Relaxed structures from a DFT study of these cases:
- an O vacancy with added H near the interface of amorphous HfO2 on amorphous InGaZnO4
- an O vacancy near the interface of amorphous HfO2 on amorphous InGaZnO4

They can include metastable forms and reference structures, such as a clean host or a free molecule. Learned potentials proposed many of the starting structures, and made any amorphous part.

A periodic cell (Ga20Hf40In20O160Zn20), relaxed in r2SCAN:
260
Lattice="11 0 0 0 11 0 0 0 26.3517" pbc="T T T"
O 5.971 8.472 0.058
In 1.534 9.533 0.152
O 5.251 0.134 0.464
O 4.265 5.859 0.467
O 3.272 8.433 0.642
O 10.219 5.51 0.72
Ga 0.778 4.288 0.778
Zn 5.208 2.071 1.056
In 8.988 2.473 1.089
O 0.117 8.038 1.054
O 7.668 9.852 1.432
Zn 6.962 7.662 1.592
O 7.139 5.517 1.726
In 4.734 9.643 1.807
O 1.767 5.502 1.89
In 9.701 9.654 1.883
O 0.746 10.364 1.932
In 1.892 1.125 2.056
O 6.857 2.497 2.071
Zn 7.241 0.562 2.189
O 0.933 3.006 2.181
O 3.732 2.194 2.305
Ga 8.952 5.639 2.28
O 8.772 7.56 2.266
In 3.613 6.624 2.364
Ga 0.663 6.911 2.423
O 9.198 0.953 2.72
O 9.224 3.814 2.776
O 5.333 7.854 2.767
Zn 2.886 3.808 2.94
Zn 6.236 4.175 2.915
O 3.206 10.515 2.927
O 1.985 7.907 3.145
O 4.517 4.874 3.409
O 5.852 10.927 3.44
O 10.466 6.076 3.582
Ga 1.611 9.676 3.638
Zn 4.228 0.972 3.835
In 0.11 4.016 3.913
O 10.34 9.351 3.94
Zn 8.318 2.497 4.081
O 1.227 0.676 4.17
O 7.716 6.054 4.499
O 2.004 4.168 4.645
In 9.155 7.679 4.557
In 10.204 0.397 4.666
In 5.827 7.259 4.749
O 6.749 3.335 4.931
O 3.708 6.839 4.898
Ga 6.833 10.444 4.909
O 7.321 8.723 4.974
O 10.166 2.708 5.23
O 8.178 0.725 5.304
O 3.71 1.814 5.465
O 2.072 9.456 5.48
In 3.742 4.802 5.575
Ga 7.301 4.855 5.847
Zn 5.412 2.233 6.125
Ga 3.022 8.01 6.113
In 2.026 0.66 6.177
O 5.689 5.659 6.296
O 5.955 0.129 6.382
O 9.945 7.572 6.506
O 10.976 10.78 6.559
O 4.784 8.474 6.712
Zn 0.43 8.834 6.825
Ga 10.62 3.093 7
Ga 7.744 1.008 7.159
O 0.102 4.811 7.409
O 8.369 4.897 7.357
O 1.871 7.449 7.418
Ga 4.885 10.134 7.514
O 3.341 4.516 7.614
Ga 9.773 6.128 7.588
O 0.99 1.967 7.672
O 6.473 2.301 7.72
Zn 5.588 6.973 7.746
O 9.198 2.192 7.823
O 3.16 10.736 7.764
Zn 1.784 5.615 8.061
O 8.481 10.619 8.115
In 10.412 0.435 8.522
O 7.255 7.244 8.695
In 7.793 3.52 8.941
O 0.619 9.559 8.874
O 5.765 10.395 9.096
Zn 2.027 2.283 9.224
Ga 4.217 4.526 9.307
O 4.568 6.444 9.297
O 10.313 6.667 9.334
In 7.617 9.168 9.27
Ga 2.405 9.984 9.299
Zn 5.516 1.39 9.454
O 3.944 2.652 9.588
O 3.681 8.887 10.031
O 6.1 4.458 10.111
Ga 10.938 8.315 10.069
O 2.47 5.369 10.161
O 7.188 1.975 10.284
O 2.176 0.445 10.353
O 10.075 0.968 10.518
O 9.112 3.945 10.541
In 6.385 6.573 10.567
Ga 3.213 7.119 10.574
O 9.326 9.015 10.638
Ga 9.708 5.662 10.768
O 1.343 2.737 11.021
O 1.438 7.889 11.078
O 6.558 8.739 11.123
Ga 4.994 9.825 11.081
In 8.222 0.546 11.336
O 5.138 0.652 11.374
Zn 0.65 0.544 11.592
In 3.432 1.791 11.593
O 8.246 6.363 11.63
Zn 6.729 3.257 11.745
Ga 1.775 4.392 11.673
O 0.051 5.177 11.929
O 4.615 6.695 11.944
O 3.557 3.855 12.19
In 9.905 3.122 12.337
In 8.607 8.38 12.546
O 0.338 9.929 12.644
O 4.309 9.357 12.765
O 7.918 2.086 12.912
Ga 4.552 5.151 12.906
Ga 1.092 8.28 12.936
O 8.167 10.45 13.097
O 10.78 1.514 13.273
O 6.247 4.428 13.271
O 2.682 0.987 13.362
O 2.069 6.63 13.404
O 10.438 7.443 13.376
Zn 5.567 8.171 13.478
O 1.252 3.88 13.619
Zn 7.844 5.695 13.648
O 7.26 7.512 13.826
Zn 10.18 10.675 13.934
O 9.443 4.498 13.994
Hf 0.259 5.678 14.091
Zn 3.343 10.284 14.06
Hf 1.426 2.086 14.444
Hf 7.438 0.939 14.625
O 1.953 8.797 14.686
O 4.299 5.412 14.764
O 5.657 2.228 15.137
Hf 3.071 7.062 15.193
O 4.794 8.137 15.352
Hf 5.702 4.178 15.475
O 8.937 10.848 15.475
O 0.63 0.277 15.6
O 6.029 10.789 15.643
O 7.38 5.197 15.73
O 8.424 2.334 15.768
O 1.674 5.646 15.777
O 2.895 2.559 15.86
O 0.095 2.776 15.926
O 10.228 5.987 15.898
O 3.317 10.682 15.986
Hf 9.315 4.206 16.185
Hf 4.496 1.173 16.489
Hf 9.983 1.153 16.614
O 7.637 7.856 16.635
Hf 1.45 9.692 16.561
Hf 5.974 9.048 16.783
O 10.891 8.305 16.995
O 2.527 7.778 17.091
Hf 0.649 6.402 17.386
Hf 1.76 3.299 17.468
O 5.55 4.365 17.498
Hf 7.003 6.189 17.644
O 10.909 4.277 17.661
Hf 9.072 8.793 17.928
O 10.174 10.616 17.927
O 5.921 1.367 18.003
O 8.46 4.743 17.966
O 5.326 7.358 17.953
O 7.433 9.977 18.14
O 3.516 2.214 18.236
O 2.186 10.193 18.315
O 9.369 2.034 18.371
O 2.15 5.103 18.436
O 4.867 9.859 18.389
O 1.061 1.823 18.57
Hf 3.507 8.3 18.905
O 8.137 7.206 19
Hf 5.277 2.975 19.137
O 10.67 6.093 19.219
Hf 9.814 3.893 19.38
O 1.539 7.806 19.492
Hf 2.568 0.746 19.618
Hf 6.231 10.944 19.574
Hf 9.826 0.538 19.725
O 7.331 3.471 19.747
O 9.974 8.854 19.805
O 3.73 6.756 20.244
O 4.592 1.168 20.297
Hf 1.545 5.844 20.285
O 6.825 2.258 20.43
O 0.646 0.129 20.566
O 0.573 4.049 20.588
Hf 9.356 6.952 20.619
O 3.086 9.734 20.56
O 8.116 10.906 20.563
O 4.427 3.873 20.741
O 9.773 2.254 20.866
O 8.953 4.996 20.86
Hf 0.825 9.085 20.966
O 2.349 2.015 21.299
O 5.935 9.749 21.302
O 0.168 7.075 21.633
Hf 0.495 2.407 21.905
Hf 7.583 3.825 21.938
Hf 4.353 5.68 21.873
O 8.052 7.717 21.94
O 6.351 5.438 21.962
O 2.269 5.71 22.152
Hf 4.141 2.322 22.313
O 10.128 9.53 22.316
Hf 7.882 9.709 22.277
Hf 4.109 9.354 22.351
O 2.07 8.644 22.558
O 4.159 0.282 22.823
O 6.114 2.67 22.928
O 4.863 7.453 22.929
O 3.986 4.213 23.291
O 0.51 0.874 23.363
O 8.677 2.757 23.422
O 8.345 5.194 23.35
Hf 7.027 6.782 23.535
Hf 1.336 6.955 23.477
O 0.388 3.428 23.61
O 8.487 10.917 23.811
O 6.973 8.832 23.943
O 3.097 1.996 24.179
Hf 10.364 10.32 24.191
O 10.775 6.022 24.446
O 6.111 0.405 24.523
Hf 9.686 4.213 24.516
O 3.845 9.395 24.532
Hf 7.117 2.158 24.678
O 2.822 6.398 24.696
O 5.652 5.875 24.814
O 0.517 8.526 24.782
Hf 4.142 0.347 24.955
Hf 1.188 1.887 25.057
Hf 3.888 4.454 25.286
O 8.158 6.706 25.38
Hf 4.38 7.545 25.441
O 5.345 3.005 25.683
O 9.222 9.245 25.723
Hf 7.277 10.069 25.684
O 0.152 0.264 25.796
O 8.089 3.71 25.803
Hf 9.994 7.295 25.845
O 2.143 3.698 25.986
O 10.635 2.998 26.093
O 7.995 1.036 26.201
Zn 6.922 5.256 26.199
O 2.54 0.596 26.295
